Relaxed structures from a DFT study of AlMe3 adsorbed on bare MgO(100)

They can include metastable forms and reference structures, such as a clean host or a free molecule. Learned potentials proposed many of the starting structures, and made any amorphous part.

A slab (AlC3H9Mg48O48), relaxed in r2SCAN+rVV10 with the first 32 atoms held:
109
Lattice="11.8655 0 0 0 11.8655 0 0 0 25" pbc="T T F"
O 1.464 1.476 5
O 4.431 1.476 5
O 7.397 1.476 5
O 10.364 1.476 5
Mg 2.948 2.96 5.04
Mg 5.915 2.96 5.04
Mg 8.881 2.96 5.04
Mg 11.847 2.96 5.04
O 1.464 4.442 5
O 4.431 4.442 5
O 7.397 4.442 5
O 10.364 4.442 5
Mg 2.948 5.926 5.04
Mg 5.915 5.926 5.04
Mg 8.881 5.926 5.04
Mg 11.847 5.926 5.04
O 1.464 7.408 5
O 4.431 7.408 5
O 7.397 7.408 5
O 10.364 7.408 5
Mg 2.948 8.892 5.04
Mg 5.915 8.892 5.04
Mg 8.881 8.892 5.04
Mg 11.847 8.892 5.04
O 1.464 10.375 5
O 4.431 10.375 5
O 7.397 10.375 5
O 10.364 10.375 5
Mg 2.948 11.859 5.04
Mg 5.915 11.859 5.04
Mg 8.881 11.859 5.04
Mg 11.847 11.859 5.04
O 8.893 0.007 7.148
O 11.835 0.004 7.15
Mg 1.461 1.475 7.134
Mg 4.43 1.477 7.114
Mg 7.397 1.474 7.125
Mg 10.37 1.467 7.103
O 8.895 2.945 7.136
O 11.832 2.946 7.145
O 2.947 2.963 7.115
O 5.915 2.964 7.113
Mg 1.467 4.445 7.12
Mg 4.429 4.445 7.117
Mg 7.391 4.449 7.114
Mg 10.366 4.444 7.122
O 2.949 5.926 7.117
O 5.913 5.926 7.117
O 8.876 5.925 7.113
O 11.849 5.924 7.114
Mg 1.467 7.409 7.117
Mg 4.431 7.409 7.116
Mg 7.395 7.411 7.117
Mg 10.363 7.41 7.114
O 2.952 8.888 7.112
O 5.913 8.89 7.115
O 8.878 8.892 7.115
O 11.847 8.89 7.114
Mg 1.468 10.372 7.117
Mg 4.431 10.373 7.116
Mg 7.396 10.373 7.12
Mg 10.364 10.38 7.137
O 2.949 11.858 7.114
O 5.915 11.857 7.115
O 1.473 1.487 9.218
O 4.433 1.477 9.231
O 7.393 1.489 9.207
Mg 0.024 3.017 9.247
Mg 2.955 2.959 9.197
Mg 5.904 2.96 9.193
Mg 8.833 3.01 9.202
O 4.431 4.443 9.234
O 10.354 4.447 9.204
O 1.473 4.457 9.235
O 7.388 4.453 9.235
Mg 2.949 5.929 9.2
Mg 5.91 5.93 9.2
Mg 8.88 5.936 9.193
Mg 11.844 5.935 9.198
O 1.464 7.406 9.232
O 4.431 7.408 9.236
O 7.397 7.408 9.234
O 10.363 7.406 9.231
Mg 2.951 8.889 9.196
Mg 5.911 8.89 9.199
Mg 8.881 8.884 9.197
Mg 11.848 8.879 9.192
O 1.49 10.351 9.208
O 4.433 10.376 9.232
O 7.38 10.362 9.229
O 10.357 10.365 9.223
Mg 2.96 11.857 9.193
Mg 5.904 11.86 9.198
Mg 0.055 11.787 9.282
Mg 8.819 11.812 9.264
O 10.366 1.475 9.468
Al 10.488 1.289 11.312
H 11.863 10.797 11.569
H 8.382 11.455 11.555
H 1.114 0.306 11.666
H 0.051 3.522 11.684
C 0.074 11.862 11.811
H 7.906 1.242 11.907
H 10.214 3.853 11.935
C 8.749 0.547 11.952
C 10.976 3.075 12.041
H 11.782 0.037 12.898
H 8.924 0.332 13.014
H 11.138 2.933 13.117

The free adsorbate (AlC3H9), relaxed in r2SCAN+rVV10:
13
AlC3H9
Al 0.003 0 -0.003
C -1.844 -0.635 -0.039
H -2.453 -0.072 -0.753
H -2.319 -0.484 0.937
H -1.941 -1.695 -0.281
C 1.476 -1.28 -0.072
H 1.369 -1.972 -0.913
H 1.484 -1.908 0.826
H 2.461 -0.816 -0.147
C 0.371 1.915 0.107
H 0.716 2.291 -0.863
H -0.498 2.514 0.386
H 1.174 2.14 0.814
